Relaxed surfaces of ScZr2V3N3 (P4/nmm)

Miller indices refer to the conventional cell with roughly a = 3.2 Å, c = 22.0 Å. A slab's termination, or an adsorbate's site, needn't be the most stable one. Unless it was free, the lattice is the bulk crystal's, which may come from another functional.

A (001) slab (12 N, 4 Sc, 12 V and 8 Zr atoms), relaxed in r2SCAN with the first 20 atoms held:
36
Lattice="4.52 0 0 0 4.5263 0 0 0 35.0502" pbc="T T F"
Zr 1.13 0 12.594
Zr 3.39 2.263 12.594
N 3.39 0 12.68
N 1.13 2.263 12.68
N 1.13 0 14.906
Sc 3.39 0 14.905
Sc 1.13 2.263 14.905
N 3.39 2.263 14.906
N 3.39 0 17.113
N 1.13 2.263 17.113
Zr 1.13 0 17.205
Zr 3.39 2.263 17.205
V 3.39 0 19.193
V 1.13 2.263 19.193
V 1.13 0 20.516
V 3.39 2.263 20.516
V 3.39 0 21.939
V 1.13 2.263 21.939
V 1.13 0 23.262
V 3.39 2.263 23.262
N 1.13 0 7.494
N 3.39 2.263 7.494
Zr 3.39 0 7.663
Zr 1.13 2.263 7.663
V 1.13 0 9.572
V 3.39 2.263 9.572
V 3.39 0 10.612
V 1.13 2.263 10.612
Zr 3.39 0 25.247
Zr 1.13 2.263 25.247
N 1.13 0 25.361
N 3.39 2.263 25.361
Sc 1.13 0 27.494
N 3.39 0 27.5
N 1.13 2.263 27.5
Sc 3.39 2.263 27.494

A (001) slab (12 N, 4 Sc, 12 V and 8 Zr atoms), relaxed in r2SCAN with the first 20 atoms held:
36
Lattice="4.52 0 0 0 4.5263 0 0 0 35.0676" pbc="T T F"
V 3.39 0 12.326
V 1.13 2.263 12.326
V 1.13 0 13.649
V 3.39 2.263 13.649
Zr 3.39 0 15.637
Zr 1.13 2.263 15.637
N 1.13 0 15.728
N 3.39 2.263 15.728
Sc 1.13 0 17.937
N 3.39 0 17.936
N 1.13 2.263 17.936
Sc 3.39 2.263 17.937
N 1.13 0 20.162
Zr 3.39 0 20.248
Zr 1.13 2.263 20.248
N 3.39 2.263 20.162
V 1.13 0 22.228
V 3.39 2.263 22.228
V 3.39 0 23.275
V 1.13 2.263 23.275
N 3.39 0 7.495
N 1.13 2.263 7.495
Zr 1.13 0 7.69
Zr 3.39 2.263 7.69
V 3.39 0 9.595
V 1.13 2.263 9.595
V 1.13 0 10.892
V 3.39 2.263 10.892
Zr 1.13 0 25.253
Zr 3.39 2.263 25.253
N 3.39 0 25.361
N 1.13 2.263 25.361
N 1.13 0 27.517
Sc 3.39 0 27.51
Sc 1.13 2.263 27.51
N 3.39 2.263 27.517
